Relaxed point defects in GeSi4H2 (P-3m1)

Each is one defect in a periodic cell, named by the atoms that it adds and removes. Nearby atoms may have rearranged, and its site needn't be the most stable one. Unless it was free, the lattice is the bulk crystal's, which may come from another functional.

One interstitial Ge atom (Ge15H28Si56, charge -1, atomic moments summing to 0.4 μB), relaxed in r2SCAN+rVV10:
99
Lattice="7.7491 6.7109 0 9.6864 -3.3555 0 3.8746 0 -19.3007" pbc="T T T"
Ge 9.693 -1.165 -18.929
Ge 13.561 -1.135 -18.94
Ge 7.78 2.214 -18.949
Ge 11.637 2.196 -18.947
Ge 15.511 2.188 -18.917
Ge 19.385 2.203 -18.936
Ge 13.571 5.541 -18.932
Si 7.748 2.159 -16.553
Si 9.71 -1.183 -16.518
Si 13.606 -1.201 -16.536
Si 11.64 2.166 -16.544
Si 15.511 2.165 -16.501
Si 19.382 2.17 -16.53
Si 13.578 5.524 -16.531
Si 11.659 -2.293 -15.789
Si 5.843 1.031 -15.794
Si 13.571 1.045 -15.782
Si 17.453 1.046 -15.784
Si 9.697 1.071 -15.803
Si 11.639 4.411 -15.795
Si 15.519 4.42 -15.783
H 11.628 -2.297 -14.294
H 9.711 1.087 -14.308
H 13.507 1.084 -14.291
H 17.491 1.082 -14.293
H 11.609 4.382 -14.301
H 15.53 4.431 -14.288
H 15.444 -0.386 -13.787
Ge 5.737 1.405 -13.462
H 15.42 2.267 -12.973
H 13.511 5.326 -12.979
H 9.749 -1.112 -12.943
H 13.144 -0.982 -12.896
H 11.547 2.187 -12.873
H 8.082 2.381 -12.925
H 9.627 5.487 -12.943
Si 5.766 -1.14 -11.508
Si 7.754 2.224 -11.478
Si 15.443 2.238 -11.478
Si 9.678 -1.121 -11.448
Si 13.46 -1.111 -11.443
Si 11.57 2.228 -11.377
Si 9.639 5.551 -11.448
Si 3.824 -0.018 -10.766
Si 7.71 -0.031 -10.776
Si 15.457 -0.024 -10.803
Si 13.52 3.338 -10.675
Si 17.393 3.335 -10.737
Si 11.563 0 -10.595
Si 9.644 3.334 -10.611
Si 3.842 -0.02 -8.412
Si 7.719 -0.018 -8.417
Si 5.78 3.348 -8.436
Si 17.403 3.345 -8.387
Si 11.563 -0.003 -8.265
Si 13.535 3.33 -8.333
Si 9.668 3.357 -8.276
Si 5.778 1.101 -7.687
Si 11.595 -2.278 -7.627
Si 9.613 1.101 -7.57
Si 13.544 1.081 -7.606
Si 7.695 4.457 -7.633
Si 11.613 4.471 -7.593
Si 15.47 4.459 -7.639
H 5.784 1.113 -6.194
H 11.603 -2.335 -6.138
H 7.747 -2.217 -6.149
H 9.522 1.084 -6.084
H 13.614 1.069 -6.118
H 7.636 4.477 -6.144
H 11.661 4.541 -6.106
H 5.838 -1.148 -5.162
H 7.748 2.248 -5.162
H 11.64 2.225 -5.179
H 15.53 2.239 -5.157
H 9.725 -1.154 -5.145
H 3.876 2.195 -5.147
H 9.703 5.556 -5.139
Si 5.829 -1.143 -3.673
Si 9.71 -1.144 -3.654
Si 3.887 2.207 -3.655
Si 7.761 2.22 -3.673
Si 11.641 2.217 -3.687
Si 15.517 2.22 -3.668
Si 9.701 5.567 -3.648
Si 7.765 -2.249 -2.926
Si 1.958 1.099 -2.901
Si 5.836 1.097 -2.939
Si 9.707 1.113 -2.949
Si 13.579 1.11 -2.945
Si 7.762 4.459 -2.922
Si 11.647 4.456 -2.925
Ge 7.765 -2.258 -0.525
Ge 1.954 1.099 -0.497
Ge 5.833 1.084 -0.535
Ge 9.709 1.108 -0.545
Ge 13.577 1.105 -0.54
Ge 7.759 4.448 -0.525
Ge 11.637 4.437 -0.519

One interstitial Si atom (Ge14H28Si57, charge +2), loosely relaxed in r2SCAN+rVV10:
99
Lattice="7.7491 6.7109 0 9.6864 -3.3555 0 3.8746 0 -19.3007" pbc="T T T"
Ge 13.564 -1.159 -18.781
Ge 9.661 -1.133 -18.799
Ge 7.755 2.23 -18.819
Ge 11.615 2.223 -18.766
Ge 15.505 2.22 -18.766
Ge 19.372 2.203 -18.772
Ge 13.551 5.561 -18.767
Si 9.618 -1.076 -16.398
Si 11.61 2.225 -16.36
Si 15.496 2.226 -16.371
Si 19.372 2.197 -16.352
Si 7.798 2.273 -16.418
Si 13.555 -1.106 -16.297
Si 13.549 5.545 -16.348
Si 11.543 -2.24 -15.7
Si 5.892 1.112 -15.699
Si 9.681 1.134 -15.594
Si 13.556 1.148 -15.585
Si 17.421 1.129 -15.602
Si 11.62 4.463 -15.571
Si 15.497 4.453 -15.602
H 5.908 1.177 -14.153
H 11.546 -2.21 -14.147
H 9.66 1.11 -14.106
H 13.556 1.133 -14.093
H 17.409 1.082 -14.115
H 11.616 4.408 -14.086
H 15.52 4.456 -14.115
Si 3.874 0.752 -13.973
H 9.675 -1.155 -13.206
H 13.564 -1.052 -13.226
H 7.746 2.205 -13.213
H 11.62 2.209 -13.2
H 15.519 2.233 -13.209
H 9.579 5.554 -13.217
H 13.664 5.556 -13.221
Si 5.857 -1.144 -11.732
Si 9.667 -1.145 -11.715
Si 7.765 2.214 -11.723
Si 11.63 2.244 -11.713
Si 15.501 2.248 -11.721
Si 9.641 5.561 -11.728
Si 13.56 -1.092 -11.568
Si 3.872 -0.06 -11.066
Si 11.567 0.005 -10.962
Si 15.547 0.01 -10.962
Si 9.685 3.326 -10.953
Si 7.751 -0.015 -10.939
Si 13.564 3.332 -10.946
Si 17.424 3.336 -10.932
Si 3.883 0.01 -8.677
Si 7.764 -0.008 -8.587
Si 11.634 -0.005 -8.602
Si 5.82 3.358 -8.601
Si 9.69 3.351 -8.601
Si 13.571 3.359 -8.594
Si 17.436 3.352 -8.58
Si 11.637 -2.251 -7.886
Si 5.812 1.106 -7.888
Si 9.696 1.107 -7.852
Si 13.564 1.111 -7.862
Si 11.626 4.477 -7.894
Si 7.758 4.46 -7.845
Si 15.499 4.462 -7.826
H 11.708 -2.256 -6.394
H 5.757 1.097 -6.396
H 9.728 1.106 -6.359
H 13.564 1.104 -6.37
H 7.744 4.432 -6.353
H 11.635 4.558 -6.403
H 15.485 4.465 -6.335
H 5.817 -1.144 -5.01
H 9.685 -1.114 -4.999
H 3.853 2.245 -5.01
H 7.796 2.223 -5.004
H 11.597 2.228 -4.993
H 15.506 2.24 -5.005
H 9.682 5.591 -5.009
Si 5.807 -1.13 -3.517
Si 9.682 -1.127 -3.504
Si 3.868 2.235 -3.517
Si 7.758 2.221 -3.509
Si 11.612 2.228 -3.498
Si 15.499 2.229 -3.512
Si 9.68 5.585 -3.516
Si 7.749 -2.237 -2.77
Si 1.935 1.118 -2.779
Si 5.814 1.12 -2.797
Si 13.563 1.125 -2.787
Si 7.751 4.47 -2.783
Si 11.618 4.478 -2.78
Si 9.686 1.107 -2.744
Ge 7.738 -2.257 -0.35
Ge 1.948 1.094 -0.363
Ge 5.823 1.116 -0.389
Ge 13.557 1.127 -0.382
Ge 7.752 4.464 -0.375
Ge 11.607 4.457 -0.371
Ge 9.69 1.125 -0.325

One interstitial Si atom (Ge14H28Si57, charge -2), loosely relaxed in r2SCAN+rVV10:
99
Lattice="7.7491 6.7109 0 9.6864 -3.3555 0 3.8746 0 -19.3007" pbc="T T T"
Ge 11.648 2.158 -19.056
Ge 9.722 -1.16 -19.014
Ge 13.625 -1.22 -19.036
Ge 15.568 2.142 -19.049
Ge 19.364 2.13 -19.043
Ge 13.59 5.577 -19.037
Ge 7.748 2.22 -18.659
Si 11.724 2.124 -16.664
Si 9.765 -1.251 -16.606
Si 13.635 -1.248 -16.63
Si 15.588 2.104 -16.643
Si 9.739 5.431 -16.631
Si 13.617 5.489 -16.633
Si 11.702 -2.387 -15.905
Si 13.645 1.013 -15.915
Si 11.697 4.353 -15.901
Si 15.552 4.355 -15.895
Si 9.925 0.942 -15.803
Si 5.793 0.957 -15.72
Si 17.498 1.051 -15.727
Si 7.857 2.046 -15.693
H 11.702 -2.393 -14.408
H 13.613 1.037 -14.419
H 15.512 4.338 -14.398
H 11.698 4.379 -14.406
H 5.374 0.757 -14.293
H 17.465 1.519 -14.302
H 9.635 2.935 -13.757
Si 9.077 1.518 -13.71
H 9.663 -1.31 -12.991
H 11.778 2.325 -12.953
H 9.608 5.715 -12.952
H 13.671 -1.017 -12.892
H 13.455 5.517 -12.945
H 15.406 2.17 -12.849
H 7.196 2.651 -12.841
Si 5.741 -1.1 -11.455
Si 9.611 -1.086 -11.519
Si 11.587 2.283 -11.475
Si 9.614 5.65 -11.46
Si 13.544 -1.048 -11.404
Si 7.625 2.322 -11.439
Si 15.425 2.256 -11.356
Si 11.552 0.023 -10.771
Si 7.674 0.055 -10.801
Si 9.614 3.385 -10.784
Si 3.812 0.037 -10.724
Si 17.37 3.393 -10.674
Si 13.493 3.383 -10.644
Si 15.422 0.054 -10.509
Si 3.819 0.034 -8.377
Si 7.678 0.03 -8.444
Si 11.558 0.034 -8.418
Si 9.627 3.397 -8.429
Si 13.507 3.392 -8.307
Si 17.383 3.379 -8.332
Si 5.726 3.404 -8.187
Si 9.612 1.141 -7.693
Si 11.572 -2.202 -7.635
Si 5.76 1.113 -7.604
Si 7.718 4.492 -7.577
Si 11.546 4.497 -7.629
Si 15.45 4.518 -7.616
Si 13.447 1.146 -7.549
H 9.609 1.148 -6.202
H 11.613 -2.166 -6.147
H 7.717 -2.118 -6.129
H 5.804 0.992 -6.121
H 13.308 1.162 -6.066
H 7.853 4.502 -6.092
H 11.509 4.507 -6.139
H 15.526 2.217 -5.259
H 9.722 -1.173 -5.222
H 5.802 -1.124 -5.192
H 3.925 2.141 -5.236
H 7.706 2.153 -5.202
H 11.561 2.253 -5.232
H 9.748 5.609 -5.216
Si 15.509 2.202 -3.762
Si 9.707 -1.162 -3.73
Si 5.82 -1.143 -3.699
Si 3.895 2.19 -3.743
Si 7.744 2.187 -3.709
Si 11.622 2.209 -3.742
Si 9.713 5.57 -3.724
Si 7.767 -2.269 -2.993
Si 1.96 1.096 -2.972
Si 9.701 1.084 -2.996
Si 13.573 1.096 -3.043
Si 11.641 4.444 -2.972
Si 7.77 4.451 -3.015
Si 5.818 1.093 -2.924
Ge 7.783 -2.303 -0.583
Ge 9.729 1.05 -0.594
Ge 13.589 0.956 -0.638
Ge 2.078 1.137 -0.577
Ge 7.788 4.431 -0.603
Ge 11.656 4.423 -0.569
Ge 5.732 1.134 -0.513

One interstitial Si atom (Ge14H28Si57, charge +1, atomic moments summing to 0.4 μB), loosely relaxed in r2SCAN+rVV10:
99
Lattice="7.7491 6.7109 0 9.6864 -3.3555 0 3.8746 0 -19.3007" pbc="T T T"
Ge 9.665 -1.102 -18.865
Ge 13.54 -1.095 -18.837
Ge 11.613 2.242 -18.847
Ge 15.486 2.245 -18.837
Ge 7.74 2.251 -18.85
Ge 19.357 2.251 -18.828
Ge 13.545 5.603 -18.829
Si 9.623 -1.087 -16.468
Si 13.531 -1.104 -16.394
Si 11.61 2.24 -16.447
Si 15.482 2.242 -16.435
Si 19.357 2.235 -16.414
Si 7.786 2.28 -16.443
Si 13.54 5.577 -16.406
Si 5.844 1.153 -15.765
Si 11.552 -2.212 -15.734
Si 9.687 1.133 -15.679
Si 13.547 1.149 -15.68
Si 17.416 1.15 -15.667
Si 11.604 4.474 -15.664
Si 15.485 4.477 -15.676
H 11.486 -2.169 -14.211
H 9.69 1.118 -14.188
H 17.421 1.118 -14.175
H 5.874 1.206 -14.195
H 13.539 1.164 -14.188
H 11.611 4.409 -14.178
H 15.501 4.476 -14.186
Si 3.977 0.87 -13.879
H 13.563 -0.981 -13.241
H 9.646 -1.188 -13.133
H 7.781 2.159 -13.133
H 11.625 2.241 -13.131
H 15.497 2.239 -13.131
H 9.649 5.529 -13.102
H 13.621 5.486 -13.093
Si 5.847 -1.189 -11.605
Si 9.678 -1.182 -11.643
Si 7.782 2.175 -11.641
Si 11.642 2.207 -11.642
Si 15.507 2.205 -11.64
Si 9.675 5.531 -11.613
Si 13.595 -1.184 -11.516
Si 3.885 -0.098 -10.882
Si 7.763 -0.057 -10.86
Si 11.608 -0.049 -10.932
Si 15.55 -0.041 -10.906
Si 9.698 3.289 -10.863
Si 17.437 3.297 -10.861
Si 13.573 3.282 -10.848
Si 11.644 -0.049 -8.571
Si 3.889 -0.058 -8.511
Si 7.766 -0.045 -8.511
Si 5.827 3.311 -8.548
Si 9.698 3.31 -8.512
Si 13.573 3.309 -8.498
Si 17.444 3.316 -8.513
Si 11.636 -2.283 -7.794
Si 5.823 1.07 -7.787
Si 9.71 1.059 -7.791
Si 13.57 1.054 -7.8
Si 7.754 4.422 -7.782
Si 11.63 4.411 -7.754
Si 15.506 4.423 -7.759
H 11.644 -2.235 -6.303
H 9.768 1.037 -6.3
H 13.564 1.009 -6.309
H 5.815 1.11 -6.295
H 7.725 4.415 -6.291
H 11.623 4.444 -6.263
H 15.51 4.44 -6.267
H 5.807 -1.094 -5.066
H 9.689 -1.104 -5.055
H 3.868 2.258 -5.062
H 7.76 2.257 -5.066
H 11.63 2.253 -5.063
H 15.492 2.257 -5.063
H 9.681 5.627 -5.066
Si 5.801 -1.097 -3.573
Si 9.68 -1.099 -3.563
Si 3.866 2.258 -3.57
Si 7.748 2.26 -3.574
Si 11.62 2.257 -3.572
Si 15.492 2.257 -3.57
Si 9.676 5.616 -3.573
Si 7.741 -2.208 -2.835
Si 1.934 1.147 -2.826
Si 13.559 1.149 -2.833
Si 5.81 1.151 -2.845
Si 9.685 1.15 -2.837
Si 7.745 4.506 -2.831
Si 11.613 4.505 -2.837
Ge 7.74 -2.211 -0.426
Ge 1.923 1.146 -0.415
Ge 5.81 1.148 -0.44
Ge 9.683 1.151 -0.433
Ge 13.554 1.15 -0.426
Ge 7.739 4.499 -0.419
Ge 11.609 4.492 -0.428

One interstitial Si atom (Ge14H28Si57, charge -1, atomic moments summing to 0.3 μB), loosely relaxed in r2SCAN+rVV10:
99
Lattice="7.7491 6.7109 0 9.6864 -3.3555 0 3.8746 0 -19.3007" pbc="T T T"
Ge 9.698 -1.162 -18.897
Ge 13.571 -1.168 -18.928
Ge 7.747 2.198 -18.922
Ge 11.65 2.201 -18.931
Ge 15.506 2.194 -18.942
Ge 19.386 2.194 -18.917
Ge 13.578 5.547 -18.929
Si 9.693 -1.18 -16.484
Si 13.575 -1.184 -16.518
Si 7.777 2.161 -16.513
Si 11.616 2.157 -16.527
Si 15.503 2.164 -16.537
Si 9.692 5.521 -16.502
Si 13.561 5.522 -16.529
Si 11.641 -2.293 -15.768
Si 5.83 1.057 -15.779
Si 13.566 1.064 -15.784
Si 17.435 1.057 -15.77
Si 11.637 4.406 -15.775
Si 15.498 4.408 -15.779
Si 9.702 1.053 -15.733
H 11.67 -2.298 -14.274
H 5.784 1.027 -14.286
H 13.585 1.071 -14.291
H 17.379 1.123 -14.281
H 15.457 4.38 -14.286
H 11.674 4.452 -14.285
H 9.613 3.007 -13.798
Si 9.623 1.517 -13.476
H 9.613 -1.325 -13.057
H 13.627 -1.121 -12.998
H 7.231 2.409 -13.003
H 12.016 2.435 -13.042
H 13.459 5.497 -12.997
H 9.612 5.67 -13.042
H 15.383 2.189 -12.939
Si 9.622 -1.134 -11.576
Si 7.645 2.237 -11.577
Si 11.586 2.217 -11.624
Si 5.743 -1.157 -11.502
Si 13.543 -1.117 -11.504
Si 9.618 5.606 -11.549
Si 15.413 2.23 -11.443
Si 11.57 -0.024 -10.863
Si 9.625 3.34 -10.896
Si 3.813 -0.015 -10.788
Si 7.678 -0.01 -10.849
Si 17.37 3.344 -10.763
Si 15.434 0 -10.664
Si 13.48 3.33 -10.684
Si 7.693 0.006 -8.495
Si 11.576 0.009 -8.505
Si 9.632 3.358 -8.529
Si 3.82 0.001 -8.441
Si 17.386 3.348 -8.42
Si 13.515 3.365 -8.35
Si 5.741 3.366 -8.334
Si 9.632 1.115 -7.764
Si 11.569 -2.229 -7.716
Si 5.763 1.092 -7.686
Si 7.719 4.456 -7.681
Si 11.54 4.464 -7.7
Si 15.461 4.49 -7.672
Si 13.47 1.107 -7.641
H 9.635 1.138 -6.27
H 11.578 -2.188 -6.223
H 7.762 -2.138 -6.183
H 5.784 1.022 -6.195
H 13.362 1.085 -6.153
H 7.811 4.451 -6.191
H 11.454 4.466 -6.209
H 15.527 2.226 -5.166
H 5.833 -1.151 -5.14
H 9.714 -1.147 -5.148
H 3.918 2.187 -5.146
H 7.768 2.199 -5.146
H 11.637 2.242 -5.147
H 9.728 5.589 -5.145
Si 9.707 -1.144 -3.656
Si 3.899 2.206 -3.654
Si 7.763 2.207 -3.653
Si 11.639 2.219 -3.656
Si 15.518 2.216 -3.671
Si 9.709 5.574 -3.653
Si 5.83 -1.145 -3.647
Si 7.772 -2.253 -2.91
Si 1.958 1.106 -2.912
Si 5.833 1.1 -2.894
Si 9.709 1.101 -2.921
Si 13.584 1.105 -2.93
Si 7.77 4.461 -2.927
Si 11.646 4.46 -2.904
Ge 7.76 -2.265 -0.501
Ge 1.953 1.084 -0.513
Ge 5.83 1.09 -0.485
Ge 9.703 1.082 -0.52
Ge 13.581 1.095 -0.52
Ge 7.768 4.452 -0.52
Ge 11.65 4.451 -0.503

One interstitial H atom (Ge14H29Si56, charge +1), loosely relaxed in r2SCAN+rVV10:
99
Lattice="7.7491 6.7109 0 9.6864 -3.3555 0 3.8746 0 -19.3007" pbc="T T T"
Ge 13.559 -1.13 -19.296
Ge 19.379 2.219 -18.852
Ge 9.68 -1.103 -18.846
Ge 7.757 2.238 -18.845
Ge 11.615 2.224 -18.847
Ge 15.514 2.221 -18.847
Ge 13.545 5.57 -18.847
H 13.511 -1.07 -17.549
Si 9.676 -1.121 -16.438
Si 7.752 2.233 -16.438
Si 11.614 2.224 -16.437
Si 15.503 2.225 -16.439
Si 19.373 2.22 -16.442
Si 13.55 5.569 -16.439
Si 13.554 -1.125 -15.971
Si 9.684 1.12 -15.688
Si 17.437 1.12 -15.69
Si 11.619 4.469 -15.689
Si 15.497 4.473 -15.701
Si 11.543 -2.282 -15.6
Si 5.886 1.075 -15.614
Si 13.563 1.209 -15.595
H 9.682 1.12 -14.196
H 17.433 1.117 -14.198
H 11.614 4.464 -14.197
H 15.496 4.469 -14.209
H 11.416 -2.364 -14.115
H 5.986 1.013 -14.126
H 13.562 1.351 -14.109
H 9.655 -1.111 -13.056
H 13.553 -1.117 -13.088
H 7.782 2.245 -13.052
H 11.591 2.258 -13.052
H 15.517 2.259 -13.056
H 9.672 5.555 -13.052
H 13.568 5.567 -13.058
Si 5.813 -1.118 -11.563
Si 9.678 -1.11 -11.561
Si 13.559 -1.113 -11.582
Si 7.757 2.243 -11.557
Si 11.615 2.25 -11.557
Si 15.501 2.249 -11.561
Si 9.681 5.589 -11.558
Si 3.87 -0.007 -10.84
Si 7.742 -0.005 -10.816
Si 11.619 -0.003 -10.837
Si 15.496 -0.005 -10.84
Si 13.555 3.349 -10.819
Si 9.682 3.35 -10.798
Si 17.434 3.354 -10.816
Si 3.878 0.009 -8.489
Si 7.752 0.007 -8.466
Si 11.628 0.003 -8.485
Si 5.813 3.363 -8.488
Si 9.689 3.36 -8.454
Si 13.566 3.361 -8.471
Si 17.44 3.363 -8.468
Si 11.629 -2.241 -7.736
Si 5.809 1.117 -7.739
Si 9.691 1.109 -7.728
Si 13.561 1.111 -7.738
Si 7.745 4.469 -7.732
Si 11.627 4.474 -7.734
Si 15.498 4.469 -7.727
H 7.745 -2.239 -6.231
H 11.646 -2.234 -6.24
H 5.8 1.128 -6.244
H 9.704 1.108 -6.232
H 13.564 1.108 -6.243
H 7.73 4.474 -6.238
H 11.637 4.496 -6.24
H 5.766 -1.089 -5.122
H 9.702 -1.125 -5.11
H 15.497 2.196 -5.126
H 3.908 2.256 -5.119
H 7.714 2.259 -5.128
H 11.673 2.28 -5.123
H 9.695 5.555 -5.118
Si 5.793 -1.106 -3.63
Si 9.688 -1.12 -3.617
Si 3.887 2.242 -3.628
Si 7.736 2.248 -3.636
Si 15.495 2.223 -3.634
Si 11.642 2.252 -3.631
Si 9.687 5.575 -3.627
Si 7.73 -2.235 -2.926
Si 1.959 1.116 -2.914
Si 5.818 1.134 -2.872
Si 13.564 1.128 -2.873
Si 9.691 1.153 -2.929
Si 7.747 4.487 -2.874
Si 11.626 4.489 -2.86
Ge 7.672 -2.276 -0.508
Ge 2.015 1.079 -0.498
Ge 5.816 1.13 -0.464
Ge 13.567 1.119 -0.462
Ge 9.69 1.208 -0.513
Ge 7.744 4.472 -0.464
Ge 11.626 4.481 -0.445

One interstitial H atom (Ge14H29Si56, charge -1), loosely relaxed in r2SCAN+rVV10:
99
Lattice="7.7491 6.7109 0 9.6864 -3.3555 0 3.8746 0 -19.3007" pbc="T T T"
Ge 13.589 -1.179 -19.035
Ge 9.691 -1.125 -19.031
Ge 11.596 2.184 -19.034
Ge 15.52 2.184 -19.027
Ge 19.346 2.183 -19.032
Ge 13.56 5.587 -19.032
Ge 7.753 2.194 -18.675
Si 9.686 -1.174 -16.626
Si 13.556 -1.162 -16.632
Si 11.622 2.189 -16.634
Si 15.492 2.196 -16.625
Si 19.375 2.188 -16.631
Si 13.548 5.554 -16.631
Si 11.629 -2.281 -15.892
Si 13.559 1.086 -15.889
Si 11.621 4.43 -15.885
Si 15.485 4.442 -15.89
Si 5.707 1.029 -15.758
Si 9.785 1.022 -15.763
Si 17.436 1.186 -15.765
Si 7.747 2.187 -15.752
H 11.621 -2.285 -14.394
H 13.539 1.078 -14.391
H 11.627 4.434 -14.388
H 15.483 4.436 -14.393
H 5.354 0.83 -14.313
H 10.142 0.843 -14.316
H 17.439 1.562 -14.312
H 7.75 2.199 -14.216
H 5.846 -1.109 -12.934
H 9.646 -1.093 -12.942
H 13.621 -1.055 -12.93
H 15.457 2.194 -12.922
H 11.587 2.312 -12.923
H 9.696 5.548 -12.933
H 7.742 2.263 -12.842
Si 9.676 -1.095 -11.451
Si 5.822 -1.096 -11.441
Si 13.573 -1.084 -11.438
Si 15.487 2.245 -11.43
Si 11.612 2.275 -11.431
Si 9.689 5.601 -11.441
Si 7.745 2.266 -11.328
Si 3.874 0.013 -10.715
Si 7.747 0.005 -10.657
Si 11.617 0.015 -10.718
Si 13.555 3.37 -10.685
Si 17.43 3.363 -10.717
Si 15.487 0.016 -10.626
Si 9.686 3.374 -10.632
Si 3.882 0.024 -8.366
Si 11.624 0.023 -8.369
Si 17.443 3.374 -8.366
Si 7.752 0.008 -8.318
Si 5.803 3.386 -8.286
Si 9.701 3.383 -8.292
Si 13.564 3.377 -8.337
Si 11.628 -2.225 -7.628
Si 5.807 1.123 -7.587
Si 9.691 1.12 -7.592
Si 13.538 1.133 -7.581
Si 7.752 4.496 -7.579
Si 11.638 4.5 -7.583
Si 15.507 4.47 -7.591
H 7.772 -2.263 -6.102
H 11.63 -2.213 -6.139
H 5.783 1.093 -6.099
H 9.717 1.092 -6.103
H 13.478 1.153 -6.096
H 11.677 4.543 -6.095
H 7.76 4.554 -6.092
H 5.82 -1.129 -5.214
H 9.725 -1.146 -5.211
H 3.871 2.218 -5.228
H 7.747 2.21 -5.218
H 11.639 2.201 -5.208
H 15.485 2.18 -5.212
H 9.702 5.598 -5.209
Si 5.819 -1.134 -3.72
Si 9.703 -1.148 -3.718
Si 3.878 2.215 -3.734
Si 7.748 2.212 -3.724
Si 11.632 2.209 -3.714
Si 15.491 2.201 -3.72
Si 9.696 5.579 -3.716
Si 7.758 -2.255 -2.999
Si 1.956 1.109 -2.963
Si 5.812 1.11 -2.975
Si 9.689 1.103 -2.989
Si 13.563 1.096 -2.964
Si 7.759 4.463 -2.992
Si 11.635 4.459 -2.988
Ge 7.754 -2.264 -0.593
Ge 13.559 0.985 -0.558
Ge 2.038 1.149 -0.56
Ge 5.721 1.148 -0.567
Ge 9.687 1.091 -0.584
Ge 11.632 4.45 -0.582
Ge 7.755 4.45 -0.586

Ge in place of one H atom (Ge15H27Si56, charge -1), relaxed in r2SCAN+rVV10:
98
Lattice="7.7491 6.7109 0 9.6864 -3.3555 0 3.8746 0 -19.3007" pbc="T T T"
Ge 9.675 -1.088 -18.95
Ge 7.717 2.267 -18.946
Ge 11.619 2.272 -18.939
Ge 15.456 2.272 -18.934
Ge 19.347 2.307 -18.918
Ge 13.54 5.65 -18.919
Ge 13.55 -1.039 -18.677
Si 9.632 -1.072 -16.553
Si 7.758 2.272 -16.548
Si 11.604 2.286 -16.534
Si 15.477 2.254 -16.531
Si 19.331 2.266 -16.51
Si 13.543 5.585 -16.509
Si 13.54 -1.082 -16.006
Si 11.504 -2.224 -15.758
Si 5.877 1.111 -15.764
Si 17.403 1.144 -15.78
Si 9.679 1.164 -15.796
Si 11.586 4.522 -15.756
Si 15.486 4.486 -15.789
Si 13.531 1.24 -15.687
H 6.119 1.072 -14.252
H 9.657 1.144 -14.3
H 17.394 1.131 -14.285
H 11.581 4.47 -14.263
H 15.501 4.492 -14.293
H 11.279 -2.316 -14.248
H 13.532 1.498 -14.215
Ge 13.557 -2.157 -13.795
H 9.674 -1.15 -12.998
H 7.814 2.224 -12.984
H 15.52 2.236 -12.995
H 11.614 2.26 -12.988
H 13.529 5.578 -12.953
H 9.761 5.545 -12.942
Si 13.584 -1.184 -11.539
Si 5.81 -1.134 -11.459
Si 9.7 -1.142 -11.503
Si 7.779 2.222 -11.49
Si 11.639 2.216 -11.496
Si 15.516 2.212 -11.502
Si 9.729 5.568 -11.45
Si 7.763 -0.031 -10.752
Si 11.658 -0.048 -10.791
Si 15.499 -0.048 -10.785
Si 17.454 3.317 -10.756
Si 3.892 -0.018 -10.65
Si 9.707 3.319 -10.712
Si 13.577 3.32 -10.745
Si 7.778 -0.026 -8.404
Si 11.651 -0.034 -8.439
Si 5.841 3.322 -8.434
Si 9.714 3.32 -8.368
Si 13.586 3.32 -8.397
Si 17.464 3.33 -8.409
Si 3.902 -0.055 -8.31
Si 9.717 1.065 -7.656
Si 13.587 1.067 -7.682
Si 7.763 4.437 -7.663
Si 15.523 4.436 -7.665
Si 11.64 -2.267 -7.646
Si 5.845 1.087 -7.643
Si 11.651 4.408 -7.599
H 7.781 -2.257 -6.174
H 11.586 -2.198 -6.158
H 5.903 1.148 -6.154
H 9.736 1.052 -6.165
H 13.589 1.061 -6.19
H 7.739 4.456 -6.172
H 11.661 4.352 -6.109
H 7.739 2.282 -5.151
H 5.832 -1.098 -5.132
H 9.677 -1.11 -5.132
H 11.655 2.233 -5.14
H 3.832 2.274 -5.129
H 15.486 2.293 -5.127
H 9.653 5.642 -5.136
Si 7.743 2.277 -3.657
Si 5.811 -1.087 -3.638
Si 9.675 -1.086 -3.638
Si 3.856 2.272 -3.635
Si 11.618 2.264 -3.648
Si 15.489 2.28 -3.633
Si 9.671 5.636 -3.642
Si 7.746 -2.189 -2.872
Si 1.926 1.166 -2.878
Si 5.806 1.168 -2.921
Si 9.678 1.171 -2.916
Si 13.558 1.166 -2.896
Si 7.74 4.52 -2.903
Si 11.613 4.519 -2.919
Ge 7.807 -2.136 -0.465
Ge 9.666 1.12 -0.512
Ge 1.854 1.205 -0.47
Ge 5.802 1.174 -0.514
Ge 13.544 1.18 -0.491
Ge 7.73 4.535 -0.492
Ge 11.601 4.529 -0.51
